Relaxed structures: Pnma GeS(100) on Pnnm FeSe2(001)

5 cells of GeS(100) on 3 of FeSe2(001), with [011] along [010]; the film is strained by +2.6% and +0.9% in the plane and −0.8% along its normal. The learned potential PET-MAD placed the film on the substrate, for up to three pairs of terminations. DFT then relaxed up to 6 Å on each side of the interface, with the rest of the substrate held and the rest of the film rigid, and the same atoms of each slab alone.

The strained slab of Pnma GeS(100) alone (50 Ge and 50 S atoms), relaxed in r2SCAN+rVV10:
100
Lattice="0 5.745 0 -14.3111 0 0 0 0 38.4" pbc="T T F"
Ge -0.594 0.613 7.4
Ge -6.32 1.764 7.398
Ge -12.043 2.913 7.397
Ge -3.458 4.062 7.395
Ge -9.181 5.21 7.398
S -3.025 0.699 7.684
S -8.751 1.847 7.684
S -0.163 2.995 7.685
S -5.889 4.147 7.683
S -11.611 5.295 7.682
S -0.171 0.133 9.717
S -5.898 1.284 9.716
S -11.623 2.432 9.714
S -3.038 3.583 9.714
S -8.759 4.731 9.715
Ge -12.049 0.051 10.01
Ge -3.465 1.203 10.01
Ge -9.19 2.351 10.01
Ge -0.605 3.498 10.011
Ge -6.327 4.649 10.009
Ge -9.93 0.341 12.663
Ge -1.344 1.49 12.663
Ge -7.068 2.639 12.663
Ge -12.793 3.788 12.663
Ge -4.206 4.937 12.663
S -7.501 0.266 12.958
S -13.225 1.415 12.958
S -4.639 2.564 12.958
S -10.363 3.713 12.958
S -1.777 4.862 12.958
S -10.352 0.842 15.006
S -1.766 1.991 15.006
S -7.49 3.14 15.006
S -13.215 4.289 15.006
S -4.628 5.438 15.006
Ge -12.79 0.924 15.3
Ge -4.203 2.073 15.3
Ge -9.928 3.222 15.3
Ge -1.341 4.371 15.3
Ge -7.066 5.52 15.3
Ge -0.658 0.709 17.873
Ge -6.383 1.858 17.873
Ge -12.107 3.007 17.873
Ge -3.52 4.156 17.873
Ge -9.245 5.305 17.873
S -3.092 0.789 18.181
S -8.816 1.938 18.181
S -0.23 3.087 18.181
S -5.954 4.236 18.181
S -11.679 5.385 18.181
S -0.23 0.21 20.214
S -5.955 1.359 20.214
S -11.679 2.508 20.214
S -3.092 3.657 20.214
S -8.817 4.806 20.214
Ge -12.106 0.13 20.525
Ge -3.519 1.279 20.525
Ge -9.244 2.428 20.525
Ge -0.657 3.577 20.525
Ge -6.382 4.726 20.525
Ge -9.93 0.341 23.098
Ge -1.344 1.49 23.098
Ge -7.068 2.639 23.098
Ge -12.793 3.788 23.098
Ge -4.206 4.937 23.098
S -7.501 0.266 23.393
S -13.225 1.415 23.393
S -4.639 2.564 23.393
S -10.363 3.713 23.393
S -1.777 4.862 23.393
S -10.352 0.842 25.442
S -1.766 1.991 25.442
S -7.49 3.14 25.442
S -13.215 4.289 25.442
S -4.628 5.438 25.442
Ge -12.79 0.924 25.735
Ge -4.203 2.073 25.735
Ge -9.928 3.222 25.735
Ge -1.341 4.371 25.735
Ge -7.066 5.52 25.735
Ge -0.588 0.616 28.417
Ge -6.312 1.765 28.417
Ge -12.037 2.914 28.417
Ge -3.45 4.063 28.417
Ge -9.174 5.212 28.417
S -3.023 0.699 28.718
S -8.748 1.848 28.718
S -0.161 2.997 28.718
S -5.885 4.146 28.718
S -11.61 5.295 28.718
S -0.152 0.113 30.731
S -5.877 1.262 30.731
S -11.601 2.411 30.731
S -3.014 3.56 30.731
S -8.739 4.709 30.731
Ge -12.025 0.027 31.038
Ge -3.439 1.176 31.038
Ge -9.163 2.325 31.038
Ge -0.577 3.474 31.038
Ge -6.301 4.623 31.038
